Relaxed structures from a DFT study of the reaction Mg (adatom) + In (top layer) → Mg (top layer) + In (adatom) (an adatom's exchange into the top layer) on clean InAs(110)

They can include metastable forms and reference structures, such as a clean host or a free molecule. Learned potentials proposed many of the starting structures, and made any amorphous part.

A slab (As30H12In30Mg), relaxed in r2SCAN+rVV10 with the first 24 atoms held:
73
Lattice="12.9031 0 0 0 12.1652 0 0 0 22.5" pbc="T T F"
H 0 1.01 6
H 4.301 1.01 6
H 8.602 1.01 6
H 0 7.093 6
H 4.301 7.093 6
H 8.602 7.093 6
H 2.151 3.679 6.18
H 6.452 3.679 6.18
H 10.753 3.679 6.18
H 2.151 9.761 6.18
H 6.452 9.761 6.18
H 10.753 9.761 6.18
In 0 0 7.429
In 4.301 0 7.429
In 8.602 0 7.429
As 2.151 4.562 7.429
As 6.452 4.562 7.429
As 10.753 4.562 7.429
In 0 6.083 7.429
In 4.301 6.083 7.429
In 8.602 6.083 7.429
As 2.151 10.645 7.429
As 6.452 10.645 7.429
As 10.753 10.645 7.429
In 6.446 2.939 9.512
In 2.123 2.954 9.543
In 2.171 9.048 9.549
In 6.448 8.987 9.478
In 10.772 9.011 9.523
As 4.279 1.442 9.6
As 8.613 1.437 9.587
As 12.885 1.409 9.623
In 10.753 2.971 9.554
As 0.026 7.503 9.616
As 4.293 7.489 9.622
As 8.615 7.496 9.632
As 6.437 10.602 11.563
In 8.675 11.998 11.643
As 2.121 4.422 11.745
As 6.428 4.422 11.669
In 4.276 5.935 11.74
In 12.877 5.962 11.738
As 10.782 10.436 11.749
In 0.007 12.031 11.75
As 10.726 4.439 11.757
In 8.555 5.971 11.782
As 2.186 10.53 11.758
In 4.3 12.153 11.771
In 6.416 9.053 13.638
As 8.654 1.392 13.744
As 0.065 1.434 13.886
As 4.462 1.583 13.928
As 4.304 7.449 13.905
As 12.859 7.469 13.911
In 2.145 8.977 13.936
In 10.777 2.936 13.979
In 2.214 3.014 14.013
In 6.692 3.168 14.012
In 10.654 8.922 13.972
As 8.469 7.388 14.056
In 8.767 11.639 15.436
In 0.014 11.591 15.538
In 4.198 11.687 15.484
In 12.737 5.482 15.628
In 8.029 5.054 15.709
In 4.261 5.808 16.034
As 6.486 10.468 15.985
As 10.549 4.183 16.289
As 2.101 4.297 16.333
As 2.168 10.291 16.265
As 10.78 10.273 16.284
Mg 6.975 7.993 16.506
As 6.327 5.843 17.636

A slab (As30H12In30Mg), relaxed in r2SCAN+rVV10 with the first 24 atoms held:
73
Lattice="12.9031 0 0 0 12.1652 0 0 0 25" pbc="T T F"
H 0 1.01 6
H 4.301 1.01 6
H 8.602 1.01 6
H 0 7.093 6
H 4.301 7.093 6
H 8.602 7.093 6
H 2.151 3.679 6.18
H 6.452 3.679 6.18
H 10.753 3.679 6.18
H 2.151 9.761 6.18
H 6.452 9.761 6.18
H 10.753 9.761 6.18
In 0 0 7.429
In 4.301 0 7.429
In 8.602 0 7.429
As 2.151 4.562 7.429
As 6.452 4.562 7.429
As 10.753 4.562 7.429
In 0 6.083 7.429
In 4.301 6.083 7.429
In 8.602 6.083 7.429
As 2.151 10.645 7.429
As 6.452 10.645 7.429
As 10.753 10.645 7.429
In 6.445 2.94 9.512
In 2.125 2.957 9.546
In 2.173 9.049 9.549
In 6.445 8.988 9.478
In 10.773 9.01 9.523
As 4.28 1.442 9.6
As 8.612 1.44 9.583
As 12.889 1.408 9.628
In 10.755 2.969 9.552
As 0.028 7.504 9.615
As 4.292 7.489 9.623
As 8.613 7.498 9.631
As 6.441 10.608 11.56
In 8.681 12.001 11.637
As 2.122 4.423 11.749
As 6.427 4.423 11.668
In 4.276 5.938 11.745
In 12.877 5.963 11.736
As 10.726 4.439 11.755
In 8.557 5.969 11.775
As 10.785 10.435 11.751
As 2.189 10.529 11.76
In 0.009 12.03 11.752
In 4.301 12.155 11.772
In 6.421 9.059 13.634
As 8.658 1.388 13.742
As 0.068 1.435 13.888
As 4.466 1.586 13.928
As 4.307 7.455 13.905
As 12.861 7.47 13.907
In 2.148 8.977 13.939
In 10.779 2.935 13.976
In 2.217 3.015 14.016
In 6.699 3.168 14.009
In 10.654 8.919 13.972
As 8.469 7.387 14.053
In 8.773 11.64 15.438
In 0.02 11.594 15.542
In 4.204 11.687 15.482
In 12.746 5.486 15.626
In 8.038 5.054 15.701
In 4.267 5.809 16.032
As 6.492 10.467 15.982
As 10.556 4.188 16.284
As 2.107 4.297 16.332
As 2.173 10.292 16.268
As 10.784 10.275 16.282
Mg 6.976 7.986 16.487
As 6.33 5.838 17.629

A slab (As30H12In30Mg), relaxed in r2SCAN+rVV10 with the first 24 atoms held:
73
Lattice="12.9031 0 0 0 12.1652 0 0 0 25" pbc="T T F"
H 0 1.01 6
H 4.301 1.01 6
H 8.602 1.01 6
H 0 7.093 6
H 4.301 7.093 6
H 8.602 7.093 6
H 2.151 3.679 6.18
H 6.452 3.679 6.18
H 10.753 3.679 6.18
H 2.151 9.761 6.18
H 6.452 9.761 6.18
H 10.753 9.761 6.18
In 0 0 7.429
In 4.301 0 7.429
In 8.602 0 7.429
As 2.151 4.562 7.429
As 6.452 4.562 7.429
As 10.753 4.562 7.429
In 0 6.083 7.429
In 4.301 6.083 7.429
In 8.602 6.083 7.429
As 2.151 10.645 7.429
As 6.452 10.645 7.429
As 10.753 10.645 7.429
In 2.145 2.94 9.527
In 6.459 2.948 9.535
In 2.132 9.022 9.528
In 6.478 9.028 9.531
In 10.745 9.039 9.542
As 4.303 1.424 9.605
As 8.612 1.425 9.61
As 12.89 1.428 9.606
In 10.749 2.969 9.551
As 4.304 7.533 9.583
As 8.612 7.494 9.619
As 12.889 7.502 9.613
As 2.148 4.461 11.693
As 6.466 4.476 11.696
In 4.303 5.986 11.679
In 12.884 5.974 11.742
As 2.119 10.495 11.722
As 6.484 10.505 11.723
In 4.3 11.97 11.662
In 8.625 12.048 11.724
In 12.885 12.04 11.711
As 10.738 4.441 11.752
In 8.616 6.03 11.797
As 10.754 10.476 11.764
As 4.299 1.379 13.774
As 12.893 1.431 13.843
As 4.318 7.632 13.762
As 8.597 1.445 13.864
In 2.161 2.926 13.851
In 6.426 2.952 13.858
As 0.011 7.463 13.934
In 10.749 2.978 13.993
As 8.579 7.417 14.025
In 10.709 8.968 13.996
In 2.122 9.081 13.988
In 6.533 9.075 13.977
In 4.284 5.685 15.419
In 12.789 5.451 15.618
In 8.603 11.64 15.569
In 12.887 11.637 15.557
Mg 8.667 5.456 15.712
In 4.287 11.738 15.722
As 2.236 4.285 16.173
As 6.322 4.277 16.184
As 10.748 10.343 16.277
As 2.132 10.364 16.301
As 6.45 10.37 16.295
As 10.757 4.097 16.375
In 4.39 2.372 16.94
